Relaxed crystal structures

La4GeI5 (C2/m), relaxed in PBEsol:
{"group": "C2/m", "cell": {"a": 19.338, "b": 4.328, "c": 9.06, "beta": 102.45}, "sites": [["La", "4i", 0.1546, 0, 0.0717], ["La", "4i", 0.001, 0.5, 0.2227], ["Ge", "2a", 0, 0, 0], ["I", "4i", 0.1704, 0.5, 0.3395], ["I", "4i", 0.17, 0.5, 0.8124], ["I", "2c", 0, 0, 0.5]]}

La4GeBr5 (C2/m), relaxed in r2SCAN+rVV10:
{"group": "C2/m", "cell": {"a": 18.827, "b": 4.278, "c": 8.688, "beta": 105.3}, "sites": [["La", "4i", 0.1587, 0, 0.0835], ["La", "4i", 0.0048, 0.5, 0.2346], ["Ge", "2a", 0, 0, 0], ["Br", "4i", 0.1752, 0.5, 0.3406], ["Br", "4i", 0.1665, 0.5, 0.8274], ["Br", "2c", 0, 0, 0.5]]}

La6Ge2I7 (C2/m), relaxed in r2SCAN+rVV10:
{"group": "C2/m", "cell": {"a": 23.419, "b": 4.421, "c": 13.463, "beta": 125.17}, "sites": [["La", "4i", 0.1234, 0.5, 0.0547], ["La", "4i", 0.2764, 0, 0.3649], ["La", "4i", 0.1744, 0, 0.8441], ["Ge", "4i", 0.2223, 0, 0.1095], ["I", "2a", 0, 0, 0], ["I", "4i", 0.1621, 0.5, 0.3351], ["I", "4i", 0.3972, 0.5, 0.4544], ["I", "4i", 0.0486, 0.5, 0.7662]]}

La6Ge2I3Br4 (C2/m), relaxed in r2SCAN+rVV10:
{"group": "C2/m", "cell": {"a": 23.133, "b": 4.385, "c": 13.404, "beta": 127.93}, "sites": [["La", "4i", 0.1226, 0.5, 0.0455], ["La", "4i", 0.2856, 0, 0.3718], ["La", "4i", 0.1662, 0, 0.833], ["Ge", "4i", 0.2259, 0, 0.1093], ["I", "2a", 0, 0, 0], ["I", "4i", 0.165, 0.5, 0.3313], ["Br", "4i", 0.3976, 0.5, 0.4554], ["Br", "4i", 0.0496, 0.5, 0.7663]]}

Ca2La4Ge2I7 (C2/m), relaxed in r2SCAN+rVV10:
{"group": "C2/m", "cell": {"a": 23.43, "b": 4.439, "c": 13.414, "beta": 125.81}, "sites": [["La", "4i", 0.123, 0.5, 0.0568], ["Ca", "4i", 0.2793, 0, 0.3735], ["La", "4i", 0.1743, 0, 0.8434], ["Ge", "4i", 0.2218, 0, 0.1095], ["I", "2a", 0, 0, 0], ["I", "4i", 0.1701, 0.5, 0.3427], ["I", "4i", 0.3916, 0.5, 0.4536], ["I", "4i", 0.0481, 0.5, 0.7659]]}

LaAuGe (P63mc), relaxed in r2SCAN+rVV10:
{"group": "P6_3mc", "cell": {"a": 4.479, "c": 8.131}, "sites": [["La", "2a", 0, 0, 0], ["Au", "2b", "1/3", "2/3", 0.2619], ["Ge", "2b", "1/3", "2/3", 0.727]]}

La6Ge2I5Br2 (C2/m), relaxed in r2SCAN+rVV10:
{"group": "C2/m", "cell": {"a": 23.399, "b": 4.409, "c": 13.398, "beta": 126.67}, "sites": [["La", "4i", 0.1217, 0.5, 0.0472], ["La", "4i", 0.2804, 0, 0.3673], ["La", "4i", 0.1722, 0, 0.8379], ["Ge", "4i", 0.2224, 0, 0.1075], ["I", "2a", 0, 0, 0], ["I", "4i", 0.1641, 0.5, 0.3327], ["Br", "4i", 0.3882, 0.5, 0.4457], ["I", "4i", 0.0432, 0.5, 0.7508]]}

La6Ge2I5Br2 (C2/m), relaxed in r2SCAN+rVV10:
{"group": "C2/m", "cell": {"a": 23.258, "b": 4.412, "c": 13.125, "beta": 124.75}, "sites": [["La", "4i", 0.1251, 0.5, 0.063], ["La", "4i", 0.2766, 0, 0.3732], ["La", "4i", 0.1735, 0, 0.8418], ["Ge", "4i", 0.2234, 0, 0.1136], ["I", "2a", 0, 0, 0], ["Br", "4i", 0.1722, 0.5, 0.3415], ["I", "4i", 0.3972, 0.5, 0.4634], ["I", "4i", 0.0481, 0.5, 0.7675]]}
